Relaxed structures: Ba2ScSbO6

In Ba2ScSbO6, one Sb atom in 4 was replaced by Ge, Sn or Bi. All runs used one cell of 40 atoms, in which the atoms and the lattice relaxed.

Ge substituting for Sb in Ba2ScSbO6 (Fm-3m), 1 in 4, spin-polarized, relaxed in r2SCAN:
{"group": "Pm-3m", "cell": {"a": 8.188}, "sites": [["Ba", "8g", 0.2534, 0.2534, 0.2534], ["Ge", "1b", 0.5, 0.5, 0.5], ["O", "6e", 0, 0, 0.2576], ["O", "6f", 0.2625, 0.5, 0.5], ["O", "12h", 0, 0.2436, 0.5], ["Sb", "3d", 0, 0, 0.5], ["Sc", "1a", 0, 0, 0], ["Sc", "3c", 0, 0.5, 0.5]]}

Ge substituting for Sb in Ba2ScSbO6 (Fm-3m), 1 in 4, spin-polarized, relaxed in PBEsol:
{"group": "Pm-3m", "cell": {"a": 8.151}, "sites": [["Ba", "8g", 0.254, 0.254, 0.254], ["Ge", "1b", 0.5, 0.5, 0.5], ["O", "6e", 0, 0, 0.2562], ["O", "6f", 0.261, 0.5, 0.5], ["O", "12h", 0, 0.2448, 0.5], ["Sb", "3d", 0, 0, 0.5], ["Sc", "1a", 0, 0, 0], ["Sc", "3c", 0, 0.5, 0.5]]}

Sn substituting for Sb in Ba2ScSbO6 (Fm-3m), 1 in 4, spin-polarized, relaxed in r2SCAN:
{"group": "Pm-3m", "cell": {"a": 8.247}, "sites": [["Ba", "8g", 0.2517, 0.2517, 0.2517], ["O", "6e", 0, 0, 0.2571], ["O", "6f", 0.2497, 0.5, 0.5], ["O", "12h", 0, 0.2417, 0.5], ["Sb", "3d", 0, 0, 0.5], ["Sc", "1a", 0, 0, 0], ["Sc", "3c", 0, 0.5, 0.5], ["Sn", "1b", 0.5, 0.5, 0.5]]}

Sn substituting for Sb in Ba2ScSbO6 (Fm-3m), 1 in 4, spin-polarized, relaxed in PBEsol:
{"group": "Pm-3m", "cell": {"a": 8.21}, "sites": [["Ba", "8g", 0.2519, 0.2519, 0.2519], ["O", "6e", 0, 0, 0.2558], ["O", "6f", 0.2489, 0.5, 0.5], ["O", "12h", 0, 0.2431, 0.5], ["Sb", "3d", 0, 0, 0.5], ["Sc", "1a", 0, 0, 0], ["Sc", "3c", 0, 0.5, 0.5], ["Sn", "1b", 0.5, 0.5, 0.5]]}

Bi substituting for Sb in Ba2ScSbO6 (Fm-3m), 1 in 4, relaxed in r2SCAN:
{"group": "Pm-3m", "cell": {"a": 8.263}, "sites": [["Ba", "8g", 0.2484, 0.2484, 0.2484], ["Bi", "1b", 0.5, 0.5, 0.5], ["O", "6e", 0, 0, 0.2567], ["O", "6f", 0.2486, 0.5, 0.5], ["O", "12h", 0, 0.2419, 0.5], ["Sb", "3d", 0, 0, 0.5], ["Sc", "1a", 0, 0, 0], ["Sc", "3c", 0, 0.5, 0.5]]}

Bi substituting for Sb in Ba2ScSbO6 (Fm-3m), 1 in 4, relaxed in PBEsol:
{"group": "Pm-3m", "cell": {"a": 8.226}, "sites": [["Ba", "8g", 0.2484, 0.2484, 0.2484], ["Bi", "1b", 0.5, 0.5, 0.5], ["O", "6e", 0, 0, 0.2553], ["O", "6f", 0.2476, 0.5, 0.5], ["O", "12h", 0, 0.2433, 0.5], ["Sb", "3d", 0, 0, 0.5], ["Sc", "1a", 0, 0, 0], ["Sc", "3c", 0, 0.5, 0.5]]}
